Relaxed crystal structures

K3TmV2O8 (P-3m1), relaxed in r2SCAN:
{"group": "P-3m1", "cell": {"a": 5.87, "c": 7.488}, "sites": [["K", "1a", 0, 0, 0], ["K", "2d", "1/3", "2/3", 0.3178], ["Tm", "1b", 0, 0, 0.5], ["V", "2d", "1/3", "2/3", 0.758], ["O", "2d", "1/3", "2/3", 0.9776], ["O", "6i", 0.1738, 0.8262, 0.6759]]}

CsK2NaV2O6F2 (P-3m1), relaxed in r2SCAN:
{"group": "P-3m1", "cell": {"a": 5.968, "c": 7.81}, "sites": [["Cs", "1a", 0, 0, 0], ["K", "2d", "1/3", "2/3", 0.3411], ["Na", "1b", 0, 0, 0.5], ["V", "2d", "1/3", "2/3", 0.7599], ["F", "2d", "1/3", "2/3", 0.9952], ["O", "6i", 0.1818, 0.8182, 0.6863]]}

Cs3BiV2O8 (P-3m1), relaxed in BEEF-vdW:
{"group": "P-3m1", "cell": {"a": 6.277, "c": 8.565}, "sites": [["Cs", "1a", 0, 0, 0], ["Cs", "2d", "1/3", "2/3", 0.2738], ["Bi", "1b", 0, 0, 0.5], ["V", "2d", "1/3", "2/3", 0.7255], ["O", "2d", "1/3", "2/3", 0.9207], ["O", "6i", 0.18, 0.82, 0.6609]]}

CsRb2BiV2O8 (P-3m1), relaxed in r2SCAN:
{"group": "P-3m1", "cell": {"a": 6.094, "c": 8.016}, "sites": [["Cs", "1a", 0, 0, 0], ["Rb", "2d", "1/3", "2/3", 0.2984], ["Bi", "1b", 0, 0, 0.5], ["V", "2d", "1/3", "2/3", 0.7456], ["O", "2d", "1/3", "2/3", 0.9514], ["O", "6i", 0.1783, 0.8217, 0.6727]]}

Cs3TlV2O6F2 (P-3m1), relaxed in BEEF-vdW:
{"group": "P-3m1", "cell": {"a": 6.61, "c": 8.734}, "sites": [["Cs", "1a", 0, 0, 0], ["Cs", "2d", "1/3", "2/3", 0.3311], ["Tl", "1b", 0, 0, 0.5], ["V", "2d", "1/3", "2/3", 0.7758], ["F", "2d", "1/3", "2/3", 0.9884], ["O", "6i", 0.1939, 0.8061, 0.713]]}

K2NaTlV2O6F2 (P-3m1), relaxed in BEEF-vdW:
{"group": "P-3m1", "cell": {"a": 6.095, "c": 7.856}, "sites": [["Tl", "1a", 0, 0, 0], ["K", "2d", "1/3", "2/3", 0.3399], ["Na", "1b", 0, 0, 0.5], ["V", "2d", "1/3", "2/3", 0.7665], ["F", "2d", "1/3", "2/3", 0.0026], ["O", "6i", 0.1832, 0.8168, 0.6933]]}

K2NaTlV2O6F2 (P-3m1), relaxed in r2SCAN:
{"group": "P-3m1", "cell": {"a": 5.89, "c": 7.624}, "sites": [["Tl", "1a", 0, 0, 0], ["K", "2d", "1/3", "2/3", 0.3465], ["Na", "1b", 0, 0, 0.5], ["V", "2d", "1/3", "2/3", 0.7725], ["F", "2d", "1/3", "2/3", 0.0115], ["O", "6i", 0.1797, 0.8203, 0.6966]]}

CsRb2TlV2O6F2 (P-3m1), relaxed in r2SCAN:
{"group": "P-3m1", "cell": {"a": 6.3, "c": 8.292}, "sites": [["Cs", "1a", 0, 0, 0], ["Rb", "2d", "1/3", "2/3", 0.3363], ["Tl", "1b", 0, 0, 0.5], ["V", "2d", "1/3", "2/3", 0.7817], ["F", "2d", "1/3", "2/3", 0.0022], ["O", "6i", 0.1889, 0.8111, 0.7146]]}

Cs3TlV2O6F2 (P-3m1), relaxed in r2SCAN:
{"group": "P-3m1", "cell": {"a": 6.388, "c": 8.463}, "sites": [["Cs", "1a", 0, 0, 0], ["Cs", "2d", "1/3", "2/3", 0.342], ["Tl", "1b", 0, 0, 0.5], ["V", "2d", "1/3", "2/3", 0.7811], ["F", "2d", "1/3", "2/3", 0.9964], ["O", "6i", 0.1906, 0.8094, 0.7158]]}

Cs3TlV2O6F2 (P21/m), relaxed in r2SCAN:
{"group": "P2_1/m", "cell": {"a": 8.458, "b": 6.316, "c": 11.125, "beta": 90.52}, "sites": [["Cs", "2e", 0.6582, 0.25, 0.4221], ["Cs", "2e", 0.1636, 0.25, 0.089], ["Cs", "2e", 0.5042, 0.25, 0.7906], ["Tl", "2e", 1.0231, 0.25, 0.7153], ["V", "2e", 0.2184, 0.25, 0.4225], ["V", "2e", 0.7402, 0.25, 0.0878], ["F", "2e", 0.0034, 0.25, 0.4161], ["F", "2e", 0.5236, 0.25, 0.0814], ["O", "2e", 0.2777, 0.25, 0.5678], ["O", "2e", 0.8087, 0.25, 0.9479], ["O", "4f", 0.2853, 0.0342, 0.3533], ["O", "4f", 0.7996, 0.0304, 0.1595]]}

Cs3TlV2O6F2 (C2), relaxed in r2SCAN:
{"group": "C2", "cell": {"a": 11.073, "b": 6.396, "c": 8.459, "beta": 90.12}, "sites": [["Cs", "2a", 0, 0, 0], ["Cs", "4c", 0.1675, 0.4797, 0.3389], ["Tl", "2b", 0, 0.9769, 0.5], ["V", "4c", 0.1663, 0.4778, 0.7794], ["O", "4c", 0.0946, 0.7002, 0.7362], ["O", "4c", 0.094, 0.2755, 0.6955], ["O", "4c", 0.1917, -0.0114, 0.2873], ["F", "4c", 0.1682, 0.4355, 0.9926]]}
